Relaxed crystal structures

La3Tl5 (Cmcm), relaxed in r2SCAN:
{"group": "Cmcm", "cell": {"a": 10.524, "b": 8.511, "c": 10.778}, "sites": [["La", "4c", 0, 0.1308, 0.25], ["La", "8e", 0.2967, 0, 0], ["Tl", "4c", 0, 0.512, 0.25], ["Tl", "8f", 0, 0.1941, 0.5476], ["Tl", "8g", 0.2132, 0.79, 0.25]]}

CsLa2H2S2 (R-3m), relaxed in r2SCAN:
{"group": "R-3m", "cell": {"a": 4.218, "c": 34.206}, "sites": [["Cs", "3a", 0, 0, 0], ["La", "6c", 0, 0, 0.2137], ["S", "6c", 0, 0, 0.4076], ["H", "6c", 0, 0, 0.1429]]}

NaLa2H2S2 (R-3m), relaxed in r2SCAN:
{"group": "R-3m", "cell": {"a": 4.143, "c": 29.765}, "sites": [["Na", "3a", 0, 0, 0], ["La", "6c", 0, 0, 0.2211], ["S", "6c", 0, 0, 0.3922], ["H", "6c", 0, 0, 0.1395]]}

KLa2H2S2 (R-3m), relaxed in r2SCAN:
{"group": "R-3m", "cell": {"a": 4.189, "c": 63.886}, "sites": [["K", "6c", 0, 0, 0.1083], ["La", "3a", 0, 0, 0], ["La", "6c", 0, 0, 0.283], ["La", "3b", 0, 0, 0.5], ["S", "6c", 0, 0, 0.4081], ["S", "6c", 0, 0, 0.1915], ["H", "6c", 0, 0, 0.0381], ["H", "6c", 0, 0, 0.3213]]}

CsLa2H2S2 (R-3m), relaxed in r2SCAN:
{"group": "R-3m", "cell": {"a": 4.217, "c": 68.495}, "sites": [["Cs", "6c", 0, 0, 0.1066], ["La", "3a", 0, 0, 0], ["La", "6c", 0, 0, 0.2865], ["La", "3b", 0, 0, 0.5], ["S", "6c", 0, 0, 0.4028], ["S", "6c", 0, 0, 0.1896], ["H", "6c", 0, 0, 0.0355], ["H", "6c", 0, 0, 0.3222]]}

CsLa2H2S2 (P-3m1), relaxed in r2SCAN:
{"group": "P-3m1", "cell": {"a": 4.212, "c": 34.322}, "sites": [["Cs", "1a", 0, 0, 0], ["Cs", "2d", "1/3", "2/3", 0.24], ["La", "2d", "1/3", "2/3", 0.88], ["La", "2c", 0, 0, 0.3595], ["La", "2d", "1/3", "2/3", 0.4529], ["S", "2d", "1/3", "2/3", 0.0742], ["S", "2c", 0, 0, 0.1659], ["S", "2d", "1/3", "2/3", 0.6858], ["H", "2c", 0, 0, 0.4307], ["H", "2d", "1/3", "2/3", 0.3824], ["H", "2d", "1/3", "2/3", 0.5252]]}

RbLa2H2S2 (P-3m1), relaxed in r2SCAN:
{"group": "P-3m1", "cell": {"a": 4.2, "c": 33.041}, "sites": [["Rb", "1a", 0, 0, 0], ["Rb", "2d", "1/3", "2/3", 0.2364], ["La", "2d", "1/3", "2/3", 0.8818], ["La", "2c", 0, 0, 0.354], ["La", "2d", "1/3", "2/3", 0.4511], ["S", "2d", "1/3", "2/3", 0.0703], ["S", "2c", 0, 0, 0.166], ["S", "2d", "1/3", "2/3", 0.6933], ["H", "2c", 0, 0, 0.4279], ["H", "2d", "1/3", "2/3", 0.3778], ["H", "2d", "1/3", "2/3", 0.5261]]}

NaLa5H5S4 (R3m), relaxed in r2SCAN:
{"group": "R3m", "cell": {"a": 4.085, "c": 62.242}, "sites": [["Na", "3a", 0, 0, 0], ["La", "3a", 0, 0, 0.721], ["La", "3a", 0, 0, 0.1054], ["La", "3a", 0, 0, 0.8317], ["La", "3a", 0, 0, 0.8946], ["La", "3a", 0, 0, 0.2789], ["S", "3a", 0, 0, 0.3617], ["S", "3a", 0, 0, 0.468], ["S", "3a", 0, 0, 0.5307], ["S", "3a", 0, 0, 0.6383], ["H", "3a", 0, 0, 0.0676], ["H", "3a", 0, 0, 0.7607], ["H", "3a", 0, 0, 0.1655], ["H", "3a", 0, 0, 0.2392], ["H", "3a", 0, 0, 0.9324]]}

KLa5H5S4 (R3m), relaxed in r2SCAN:
{"group": "R3m", "cell": {"a": 4.104, "c": 64.427}, "sites": [["K", "3a", 0, 0, 0], ["La", "3a", 0, 0, 0.7251], ["La", "3a", 0, 0, 0.1076], ["La", "3a", 0, 0, 0.8317], ["La", "3a", 0, 0, 0.8923], ["La", "3a", 0, 0, 0.2749], ["S", "3a", 0, 0, 0.3668], ["S", "3a", 0, 0, 0.4691], ["S", "3a", 0, 0, 0.5296], ["S", "3a", 0, 0, 0.6332], ["H", "3a", 0, 0, 0.0711], ["H", "3a", 0, 0, 0.7634], ["H", "3a", 0, 0, 0.1654], ["H", "3a", 0, 0, 0.2365], ["H", "3a", 0, 0, 0.9288]]}

CsLa5H5S4 (R3m), relaxed in r2SCAN:
{"group": "R3m", "cell": {"a": 4.115, "c": 66.738}, "sites": [["Cs", "3a", 0, 0, 0], ["La", "3a", 0, 0, 0.729], ["La", "3a", 0, 0, 0.1098], ["La", "3a", 0, 0, 0.8317], ["La", "3a", 0, 0, 0.8901], ["La", "3a", 0, 0, 0.2709], ["S", "3a", 0, 0, 0.3717], ["S", "3a", 0, 0, 0.4702], ["S", "3a", 0, 0, 0.5285], ["S", "3a", 0, 0, 0.6283], ["H", "3a", 0, 0, 0.0746], ["H", "3a", 0, 0, 0.766], ["H", "3a", 0, 0, 0.1654], ["H", "3a", 0, 0, 0.2339], ["H", "3a", 0, 0, 0.9253]]}

NaLa8H8S6 (R-3m), relaxed in r2SCAN:
{"group": "R-3m", "cell": {"a": 4.095, "c": 93.075}, "sites": [["Na", "3a", 0, 0, 0], ["La", "6c", 0, 0, 0.703], ["La", "6c", 0, 0, 0.0703], ["La", "6c", 0, 0, 0.7768], ["La", "6c", 0, 0, 0.1503], ["S", "6c", 0, 0, 0.3523], ["S", "6c", 0, 0, 0.4233], ["S", "6c", 0, 0, 0.4643], ["H", "6c", 0, 0, 0.045], ["H", "6c", 0, 0, 0.7295], ["H", "6c", 0, 0, 0.1106], ["H", "6c", 0, 0, 0.8239]]}

NaLa8H8S6 (R3m), relaxed in r2SCAN:
{"group": "R3m", "cell": {"a": 4.093, "c": 93.101}, "sites": [["Na", "3a", 0, 0, 0], ["La", "3a", 0, 0, 0.7031], ["La", "3a", 0, 0, 0.0707], ["La", "3a", 0, 0, 0.7758], ["La", "3a", 0, 0, 0.1424], ["La", "3a", 0, 0, 0.8491], ["La", "3a", 0, 0, 0.2233], ["La", "3a", 0, 0, 0.9298], ["La", "3a", 0, 0, 0.2972], ["S", "3a", 0, 0, 0.3525], ["S", "3a", 0, 0, 0.4234], ["S", "3a", 0, 0, 0.4951], ["S", "3a", 0, 0, 0.536], ["S", "3a", 0, 0, 0.577], ["S", "3a", 0, 0, 0.648], ["H", "3a", 0, 0, 0.0452], ["H", "3a", 0, 0, 0.7295], ["H", "3a", 0, 0, 0.1167], ["H", "3a", 0, 0, 0.8019], ["H", "3a", 0, 0, 0.1821], ["H", "3a", 0, 0, 0.8899], ["H", "3a", 0, 0, 0.2707], ["H", "3a", 0, 0, 0.9551]]}
